Relaxed structures: Pm-3m TbHg(111) on Fm-3m Cu(111)

1 cell of TbHg(111) on 4 of Cu(111), with [1-10] along [10-1]; the film is strained by −3.4% and −3.4% in the plane and +3.1% along its normal. The learned potential PET-MAD placed the film on the substrate, for up to three pairs of terminations. DFT then relaxed up to 6 Å on each side of the interface, with the rest of the substrate held and the rest of the film rigid, and the same atoms of each slab alone.

The interface (24 Cu, 6 Hg and 6 Tb atoms), relaxed in r2SCAN+rVV10:
36
Lattice="5.0479 0 0 -2.5239 4.3716 0 0 0 38.4" pbc="T T F"
Cu 1.262 0.724 7.188
Cu 3.787 0.724 7.188
Cu 0.001 2.909 7.188
Cu 2.525 2.909 7.188
Cu 0 1.452 9.216
Cu 2.524 1.452 9.216
Cu -1.262 3.638 9.216
Cu 1.262 3.638 9.216
Cu 0.005 0.002 11.248
Cu 2.529 0.002 11.248
Cu -1.257 2.188 11.248
Cu 1.267 2.188 11.248
Cu 1.27 0.726 13.294
Cu 3.8 0.726 13.293
Cu 0.01 2.914 13.307
Cu 2.535 2.917 13.294
Cu 2.547 1.451 15.316
Cu 0.024 1.436 15.358
Cu -1.252 3.644 15.365
Cu 1.298 3.644 15.358
Cu -1.216 2.177 17.363
Cu 1.284 2.181 17.356
Cu 0.038 4.35 17.364
Cu -2.485 4.357 17.559
Hg 2.532 1.466 19.555
Tb 0.009 2.923 19.981
Hg 0.011 0.009 21.355
Tb 2.525 1.473 22.528
Hg 0.006 2.927 23.557
Tb -0.007 0.021 24.694
Hg 2.517 1.478 25.794
Tb -0.008 2.932 26.846
Hg 5.035 0.019 28.046
Tb 2.511 1.47 29.119
Hg -0.012 2.929 30.431
Tb 5.033 0.014 31.251

The strained slab of Pm-3m TbHg(111) alone (6 Hg and 6 Tb atoms), relaxed in r2SCAN+rVV10:
12
Lattice="5.0479 0 0 -2.5239 4.3716 0 0 0 25.6" pbc="T T F"
Hg 2.516 1.487 6.869
Tb -0.013 2.947 7.738
Hg -0.018 0.035 8.801
Tb 2.51 1.489 9.957
Hg -0.015 2.946 11.105
Tb -0.016 0.032 12.188
Hg 2.507 1.489 13.288
Tb -0.017 2.943 14.341
Hg 5.026 0.03 15.54
Tb 2.501 1.481 16.613
Hg -0.022 2.939 17.925
Tb 5.024 0.025 18.745

The interface (24 Cu, 6 Hg and 6 Tb atoms), relaxed in r2SCAN+rVV10:
36
Lattice="5.0479 0 0 -2.5239 4.3716 0 0 0 38.4" pbc="T T F"
Cu 1.262 0.724 7.215
Cu 3.787 0.724 7.215
Cu 0.001 2.909 7.215
Cu 2.525 2.909 7.215
Cu 0 1.452 9.242
Cu 2.524 1.452 9.242
Cu -1.262 3.638 9.242
Cu 1.262 3.638 9.242
Cu 0.005 0.002 11.275
Cu 2.529 0.002 11.275
Cu -1.257 2.188 11.275
Cu 1.267 2.188 11.275
Cu 1.275 0.737 13.337
Cu 3.78 0.738 13.336
Cu 0.005 2.918 13.278
Cu 2.529 2.908 13.337
Cu 0.01 1.51 15.329
Cu -1.207 3.619 15.328
Cu 1.228 3.619 15.327
Cu 2.536 1.458 15.533
Cu 0.007 0.002 17.076
Cu 2.532 0.002 17.633
Cu -1.252 2.19 17.631
Cu 1.271 2.189 17.641
Tb 0.012 0.004 19.536
Hg 0.012 2.919 20.228
Tb 2.529 1.466 21.47
Hg 0.011 0.007 22.712
Tb 0.018 2.917 23.631
Hg 2.546 1.458 24.782
Tb 0.022 0.001 25.882
Hg 0.02 2.914 26.969
Tb 2.547 1.454 28.074
Hg -2.502 4.367 29.244
Tb 0.023 2.913 30.29
Hg 2.545 1.455 31.214

The strained slab of Pm-3m TbHg(111) alone (6 Hg and 6 Tb atoms), relaxed in r2SCAN+rVV10:
12
Lattice="5.0479 0 0 -2.5239 4.3716 0 0 0 25.6" pbc="T T F"
Tb 5.035 0.019 6.899
Hg -0.006 2.931 7.775
Tb 2.517 1.475 8.991
Hg -0.013 0.022 10.108
Tb 0.001 2.93 11.261
Hg 2.529 1.473 12.315
Tb 0.005 0.015 13.414
Hg 0.003 2.929 14.502
Tb 2.53 1.469 15.607
Hg 0.005 0.01 16.777
Tb 0.006 2.928 17.822
Hg 2.528 1.47 18.747
